Relaxed crystal structures

CdIn2SnSb4 (I-42m), relaxed in r2SCAN+rVV10:
{"group": "I-42m", "cell": {"a": 6.527, "c": 12.971}, "sites": [["Cd", "2a", 0, 0, 0], ["Sn", "2b", 0, 0, 0.5], ["In", "4d", 0, 0.5, 0.25], ["Sb", "8i", 0.249, 0.249, 0.1244]]}

CdSn5Sb2 (I-42m), relaxed in r2SCAN+rVV10:
{"group": "I-42m", "cell": {"a": 6.593, "c": 12.944}, "sites": [["Cd", "2a", 0, 0, 0], ["Sn", "2b", 0, 0, 0.5], ["Sb", "4d", 0, 0.5, 0.25], ["Sn", "8i", 0.2444, 0.2444, 0.1174]]}

CdIn2SnSb4 (P2221), relaxed in r2SCAN+rVV10:
{"group": "P222_1", "cell": {"a": 6.532, "b": 12.986, "c": 6.515}, "sites": [["Cd", "2c", 0, 0.8757, 0.25], ["Sn", "2d", 0.5, 0.1246, 0.25], ["In", "2c", 0, 0.3744, 0.25], ["In", "2d", 0.5, 0.6257, 0.25], ["Sb", "2a", 0.2454, 0, 0], ["Sb", "2b", 0.2472, 0.5, 0], ["Sb", "4e", 0.754, 0.2486, -0.001]]}

CdIn2SnSb4 (Pmn21), relaxed in r2SCAN+rVV10:
{"group": "Pmn2_1", "cell": {"a": 9.191, "b": 7.944, "c": 7.567}, "sites": [["In", "4b", 0.2518, 0.3331, 0], ["Cd", "2a", 0, 0.8405, 0.0002], ["Sn", "2a", 0, 0.1724, 0.499], ["Sb", "4b", 0.253, 0.3322, 0.3746], ["Sb", "2a", 0, 0.8384, 0.3723], ["Sb", "2a", 0, 0.1713, 0.8725]]}
